Relaxed crystal structures

SbI3 (R-3), relaxed in r2SCAN+D4:
{"group": "R-3", "cell": {"a": 7.476, "c": 20.947}, "sites": [["Sb", "6c", 0, 0, 0.169], ["I", "18f", 0.3373, 0.3281, 0.0819]]}

SbI3 (Pnma), relaxed in r2SCAN+D4:
{"group": "Pnma", "cell": {"a": 8.595, "b": 11.012, "c": 7.329}, "sites": [["Sb", "4c", 0.9947, 0.25, 0.0302], ["I", "4c", 0.0759, 0.25, 0.665], ["I", "8d", 0.1881, 0.067, 0.1547]]}

SbI2 (P4/nbm), relaxed in r2SCAN+D4:
{"group": "P4/nbm", "origin": 2, "cell": {"a": 8.096, "c": 7.508}, "sites": [["Sb", "4g", 0.25, 0.25, 0.1987], ["I", "8m", 0.0768, 0.9232, 0.2451]]}

AlSbI5 (P-1), relaxed in r2SCAN+D4:
{"group": "P-1", "cell": {"a": 4.255, "b": 8.186, "c": 17.463, "alpha": 84.65, "beta": 88.56, "gamma": 75.31}, "sites": [["Sb", "2i", 0.9136, 0.0035, 0.0833], ["Al", "2i", 0.882, 0.7627, 0.3818], ["I", "2i", 0.4454, 0.7256, 0.1235], ["I", "2i", 0.1721, 0.2856, 0.0966], ["I", "2i", 0.7549, 0.0337, 0.2993], ["I", "2i", 0.0238, 0.4851, 0.3277], ["I", "2i", 0.3684, 0.7696, 0.4783]]}

AlSbI5 (C2/m), relaxed in r2SCAN+D4:
{"group": "C2/m", "cell": {"a": 8.497, "b": 8.634, "c": 16.544, "beta": 97.33}, "sites": [["Sb", "4i", 0.8404, 0, 0.0235], ["Al", "4i", 0.9739, 0, 0.3914], ["I", "8j", 0.9207, 0.2524, 0.1254], ["I", "4i", 0.2098, 0, 0.3174], ["I", "4i", 0.7016, 0, 0.3165], ["I", "4h", 0, 0.2286, 0.5]]}

AlSbI5 (C2), no spin, relaxed in r2SCAN+D4:
{"group": "C2", "cell": {"a": 14.453, "b": 8.07, "c": 11.614, "beta": 111.32}, "sites": [["Sb", "4c", 0.9035, 0, 0.0275], ["Al", "4c", 0.1008, 0.8384, 0.3328], ["I", "4c", 0.8432, 0.3137, 0.9359], ["I", "4c", 0.015, 0.128, 0.2896], ["I", "4c", 0.9716, 0.6345, 0.2053], ["I", "4c", 0.2293, 0.8412, 0.2237], ["I", "4c", 0.1825, 0.7963, 0.5587]]}

AlSbI5 (C2), relaxed in r2SCAN+D4:
{"group": "C2", "cell": {"a": 14.453, "b": 8.073, "c": 11.614, "beta": 111.31}, "sites": [["Sb", "4c", 0.9035, 0, 0.0274], ["Al", "4c", 0.1007, 0.8383, 0.3327], ["I", "4c", 0.8433, 0.3136, 0.9358], ["I", "4c", 0.015, 0.1278, 0.2897], ["I", "4c", 0.9715, 0.6345, 0.2052], ["I", "4c", 0.2292, 0.8413, 0.2236], ["I", "4c", 0.1825, 0.7959, 0.5585]]}

AlSbI5 (C2), relaxed in r2SCAN+rVV10:
{"group": "C2", "cell": {"a": 14.288, "b": 7.951, "c": 11.481, "beta": 110.91}, "sites": [["Sb", "4c", 0.9026, 0, 0.0285], ["Al", "4c", 0.1011, 0.8377, 0.3341], ["I", "4c", 0.8422, 0.318, 0.9333], ["I", "4c", 0.0153, 0.1317, 0.2922], ["I", "4c", 0.9704, 0.6324, 0.2044], ["I", "4c", 0.2309, 0.8371, 0.2227], ["I", "4c", 0.1832, 0.7943, 0.5617]]}
